Relaxed structures: Si0.9375Ge0.0625/Si0.65625Ge0.28125Sn0.0625 on Si0.75Ge0.25(001)

Each layer is strained to the substrate's lattice, and an alloy is one quasirandom cell.

Bulk Si0.65625Ge0.28125Sn0.0625, strained in its (001) plane (9 Ge, 21 Si and 2 Sn atoms), relaxed in r2SCAN+rVV10:
32
Lattice="7.7584 0 0 0 7.7584 0 0 0 11.2168" pbc="T T T"
Si 7.628 3.899 0.632
Si 4.007 3.899 0.69
Si 7.748 7.735 0.739
Si 3.888 7.734 0.792
Sn 1.922 3.877 2.116
Si 5.836 3.9 2.126
Si 5.829 7.737 2.127
Si 1.928 7.756 2.12
Si 5.842 1.937 3.477
Si 5.846 5.821 3.479
Si 1.914 1.818 3.58
Si 1.917 5.938 3.581
Ge 3.894 1.924 4.92
Si 7.74 1.898 4.894
Ge 3.919 5.84 4.893
Si 7.725 5.866 4.873
Ge 0.013 3.899 6.235
Si 3.869 3.902 6.291
Si 3.928 7.742 6.317
Si 7.701 7.745 6.267
Si 1.951 3.993 7.631
Ge 1.924 7.652 7.612
Ge 5.809 3.879 7.693
Si 5.829 7.756 7.67
Ge 5.847 1.886 9.102
Sn 1.921 1.962 9.126
Si 1.916 5.802 9.111
Ge 5.845 5.868 9.096
Si 0.005 5.837 10.512
Ge 3.873 5.841 10.521
Ge 3.986 1.911 10.63
Si 7.654 1.915 10.62

A superlattice of the two layers (13 Ge, 80 Si and 3 Sn atoms), relaxed in r2SCAN:
96
Lattice="7.7584 0 0 0 7.7584 0 0 0 33.057" pbc="T T T"
Si 7.755 3.872 0.636
Si 3.905 0.002 0.719
Si 7.727 0.003 0.687
Si 3.881 3.874 0.669
Si 1.932 0.003 2.018
Si 1.933 3.874 1.999
Si 5.824 3.877 2.012
Si 5.823 0 2.069
Si 1.937 1.946 3.365
Si 5.82 1.951 3.389
Si 1.934 5.81 3.36
Si 5.822 5.805 3.389
Si 0.007 1.948 4.724
Si 3.871 1.948 4.727
Si 0.007 5.809 4.73
Si 3.87 5.809 4.723
Si 0.025 0.005 6.058
Si 0.003 3.874 6.087
Si 3.875 3.879 6.091
Si 3.853 7.757 6.062
Si 1.936 0.004 7.435
Ge 5.821 0.004 7.437
Si 1.936 3.875 7.437
Si 5.822 3.875 7.44
Si 1.939 1.944 8.796
Si 5.818 1.965 8.823
Si 1.915 5.815 8.774
Si 5.842 5.794 8.802
Si 0.008 1.948 10.16
Si 3.87 1.949 10.161
Si 0.009 5.811 10.159
Ge 3.87 5.811 10.16
Si 0.012 0.001 11.499
Si 3.867 0.025 11.518
Si 0.008 3.88 11.527
Si 3.872 3.856 11.548
Si 5.821 0.004 12.825
Si 1.937 0.004 12.882
Si 1.936 3.878 12.898
Si 5.822 3.877 12.881
Si 1.936 1.937 14.247
Si 5.823 1.909 14.2
Si 1.941 5.824 14.246
Si 5.817 5.851 14.195
Si 3.901 1.919 15.571
Si 7.738 1.916 15.574
Si 3.904 5.844 15.578
Si 7.734 5.847 15.571
Si 3.993 3.877 16.871
Si 7.645 3.879 16.857
Si 3.884 0.007 16.972
Si 7.755 0.005 16.972
Si 1.94 0.002 18.338
Si 5.819 0.014 18.331
Sn 1.933 3.88 18.343
Si 5.827 3.871 18.318
Si 5.837 1.942 19.709
Si 5.841 5.822 19.656
Si 1.921 1.817 19.804
Si 1.925 5.945 19.8
Si 7.743 1.897 21.115
Ge 3.929 5.841 21.106
Si 7.717 5.868 21.072
Ge 3.894 1.925 21.153
Ge 0.011 3.904 22.453
Si 3.87 3.907 22.516
Si 3.932 7.739 22.542
Si 7.698 7.74 22.483
Ge 1.923 7.649 23.836
Ge 5.809 3.879 23.921
Si 1.95 3.997 23.854
Si 5.831 7.754 23.896
Ge 5.847 1.883 25.333
Si 1.915 5.802 25.339
Ge 5.845 5.869 25.326
Sn 1.922 1.964 25.356
Si 0.006 5.836 26.74
Ge 3.871 5.842 26.754
Ge 3.989 1.908 26.871
Si 7.653 1.915 26.855
Si 4.013 3.903 28.144
Si 7.623 3.902 28.08
Si 7.748 7.73 28.187
Si 3.887 7.728 28.255
Sn 1.92 3.875 29.56
Si 5.84 3.911 29.586
Si 5.837 7.723 29.584
Si 1.92 7.751 29.581
Si 5.852 1.932 30.912
Si 1.907 1.82 31.033
Si 5.853 5.823 30.97
Si 1.907 5.928 31.039
Ge 3.907 1.914 32.342
Si 7.731 1.913 32.353
Ge 3.897 5.84 32.363
Si 7.742 5.841 32.377
